Relaxed structures: Fm-3m KCl(110) on Fd-3m La2Zr2O7(110)

3 cells of KCl(110) on 1 of La2Zr2O7(110), with [1-1-2] along [1-10]; the film is strained by −0.2% and −0.2% in the plane and +0.3% along its normal. The learned potential PET-MAD placed the film on the substrate, for up to three pairs of terminations. DFT then relaxed up to 6 Å on each side of the interface, with the rest of the substrate held and the rest of the film rigid, and the same atoms of each slab alone.

The interface (27 Cl, 27 K, 20 La, 70 O and 20 Zr atoms), relaxed in r2SCAN+rVV10:
164
Lattice="7.6252 0 0 0 10.7837 0 0 0 51.84" pbc="T T F"
O 1.7 8.136 6.765
O 5.925 8.134 6.77
La 3.809 9.623 6.993
Zr 0 9.255 7.09
O 1.493 0.008 7.317
O 6.132 0.007 7.316
O 3.814 0.68 8.638
O 3.813 5.228 8.848
La 1.927 6.744 8.771
La 5.697 6.744 8.765
O 3.81 8.34 8.804
Zr 1.81 1.202 8.934
Zr 5.815 1.199 8.933
O 0 2.134 8.859
O 0 5.549 8.917
O 0.003 8.571 8.924
O 2.254 2.711 10.31
O 5.368 2.712 10.306
O 1.597 10.747 10.456
O 6.027 10.748 10.458
Zr 3.811 4.118 10.616
La 7.624 4.053 10.611
La 3.812 9.314 10.846
Zr 0 9.361 10.837
O 2.242 5.39 11.12
O 5.381 5.387 11.125
O 1.597 8.108 11.098
O 6.028 8.105 11.094
O 3.813 0 12.656
La 1.906 1.348 12.656
La 5.719 1.348 12.656
O 0 2.696 12.656
O 3.813 3.158 12.656
O 0 5.854 12.656
Zr 1.906 6.74 12.656
Zr 5.719 6.74 12.656
O 3.813 7.626 12.656
O 0 10.322 12.656
O 2.233 5.392 14.235
O 5.392 5.392 14.235
O 1.579 8.088 14.235
O 6.046 8.088 14.235
La 0 4.044 14.562
Zr 3.813 4.044 14.562
Zr 0 9.436 14.562
La 3.813 9.436 14.562
O 1.579 0 14.889
O 6.046 0 14.889
O 2.233 2.696 14.889
O 5.392 2.696 14.889
O 3.813 0.462 16.468
Zr 1.906 1.348 16.468
Zr 5.719 1.348 16.468
O 0 2.234 16.468
O 3.813 4.93 16.468
O 0 5.392 16.468
La 1.906 6.74 16.468
La 5.719 6.74 16.468
O 3.813 8.088 16.468
O 0 8.55 16.468
O 1.579 0 18.048
O 6.046 0 18.048
O 2.233 2.696 18.048
O 5.392 2.696 18.048
La 0 4.044 18.375
Zr 3.813 4.044 18.375
Zr 0 9.436 18.375
La 3.813 9.436 18.375
O 2.233 5.392 18.701
O 5.392 5.392 18.701
O 1.579 8.088 18.701
O 6.046 8.088 18.701
O 3.813 0 20.281
La 1.906 1.348 20.281
La 5.719 1.348 20.281
O 0 2.696 20.281
O 3.813 3.158 20.281
O 0 5.854 20.281
Zr 1.906 6.74 20.281
Zr 5.719 6.74 20.281
O 3.813 7.626 20.281
O 0 10.322 20.281
O 2.224 5.373 21.811
O 1.611 8.123 21.828
O 6.029 8.126 21.82
O 5.379 5.391 21.858
Zr 0.008 9.377 22.13
La 3.849 9.382 22.17
La 0.008 4.04 22.32
Zr 3.793 4.104 22.338
O 6.07 0.006 22.451
O 1.573 10.779 22.508
O 5.405 2.737 22.649
O 2.246 2.701 22.678
La 1.903 6.816 23.937
Zr 5.815 1.214 23.971
O 7.58 8.494 23.998
O 3.86 0.488 24.088
Zr 1.872 1.174 24.098
O 3.732 5.201 24.1
O 0.037 5.447 24.08
La 5.677 6.659 24.179
O 3.815 8.274 24.179
O 0.026 2.099 24.273
O 1.492 10.504 25.501
O 6.096 10.779 25.6
Zr 0.043 9.036 25.943
La 4.047 9.729 25.994
O 1.428 7.613 26.195
O 5.827 8.063 26.16
K 1.093 4.738 26.464
Cl 2.909 2.256 26.594
K 7.413 1.717 27.068
Cl 5.887 4.698 27.136
K 3.671 6.655 27.442
Cl 7.491 9.776 28.414
Cl 4.045 9.147 29.086
K 7.015 7.001 29.249
Cl 1.986 5.351 29.516
K 4.473 3.53 29.569
K 1.925 0.322 29.909
Cl 7.063 2.112 29.964
K 5.809 0.005 31.701
Cl 5.725 5.589 31.687
K 3.202 7.328 31.738
Cl 3.321 1.959 31.916
K 0.713 3.836 31.934
Cl 0.721 9.057 31.879
K 1.992 0.146 34.035
Cl 7.075 1.944 34.035
K 4.533 3.741 34.035
Cl 1.992 5.538 34.035
K 7.075 7.336 34.035
Cl 4.533 9.133 34.035
K 5.804 0.146 36.247
Cl 3.263 1.944 36.247
K 0.721 3.741 36.247
Cl 5.804 5.538 36.247
K 3.263 7.336 36.247
Cl 0.721 9.133 36.247
K 1.992 0.146 38.46
Cl 7.075 1.944 38.46
K 4.533 3.741 38.46
Cl 1.992 5.538 38.46
K 7.075 7.336 38.46
Cl 4.533 9.133 38.46
K 5.804 0.146 40.673
Cl 3.263 1.944 40.673
K 0.721 3.741 40.673
Cl 5.804 5.538 40.673
K 3.263 7.336 40.673
Cl 0.721 9.133 40.673
K 1.997 0.148 42.919
Cl 7.078 1.942 42.91
K 4.539 3.743 42.919
Cl 1.994 5.537 42.91
K 7.081 7.337 42.919
Cl 4.536 9.131 42.91
K 5.805 0.142 45.002
K 0.722 3.736 45.002
K 3.263 7.331 45.002
Cl 3.27 1.945 45.054
Cl 5.812 5.539 45.054
Cl 0.728 9.134 45.054

The strained slab of Fm-3m KCl(110) alone (27 Cl and 27 K atoms), relaxed in r2SCAN+rVV10:
54
Lattice="7.6252 0 0 0 10.7837 0 0 0 30.72" pbc="T T F"
K 5.795 0.131 6.626
Cl 3.254 1.919 6.55
K 0.704 3.715 6.609
Cl 5.797 5.518 6.553
K 3.251 7.324 6.634
Cl 0.712 9.115 6.561
K 1.986 0.133 8.696
Cl 7.068 1.929 8.722
K 4.523 3.721 8.685
Cl 1.976 5.516 8.721
K 7.062 7.318 8.69
Cl 4.523 9.121 8.732
Cl 3.251 1.928 10.943
Cl 5.79 5.522 10.942
Cl 0.709 9.117 10.94
K 5.797 0.132 10.964
K 0.711 3.723 10.957
K 3.25 7.314 10.957
K 1.98 0.131 13.151
Cl 7.063 1.928 13.151
K 4.522 3.725 13.151
Cl 1.98 5.523 13.151
K 7.063 7.32 13.151
Cl 4.522 9.117 13.151
K 5.793 0.131 15.364
Cl 3.251 1.928 15.364
K 0.709 3.725 15.364
Cl 5.793 5.523 15.364
K 3.251 7.32 15.364
Cl 0.709 9.117 15.364
K 1.98 0.131 17.576
Cl 7.063 1.928 17.576
K 4.522 3.725 17.576
Cl 1.98 5.523 17.576
K 7.063 7.32 17.576
Cl 4.522 9.117 17.576
K 5.793 0.131 19.789
Cl 3.251 1.928 19.789
K 0.709 3.725 19.789
Cl 5.793 5.523 19.789
K 3.251 7.32 19.789
Cl 0.709 9.117 19.789
K 1.986 0.132 22.035
Cl 7.066 1.926 22.026
K 4.527 3.727 22.035
Cl 1.983 5.521 22.026
K 7.069 7.321 22.035
Cl 4.524 9.116 22.026
K 5.793 0.126 24.118
K 0.71 3.721 24.118
K 3.252 7.315 24.118
Cl 3.259 1.929 24.17
Cl 5.8 5.524 24.17
Cl 0.717 9.118 24.17
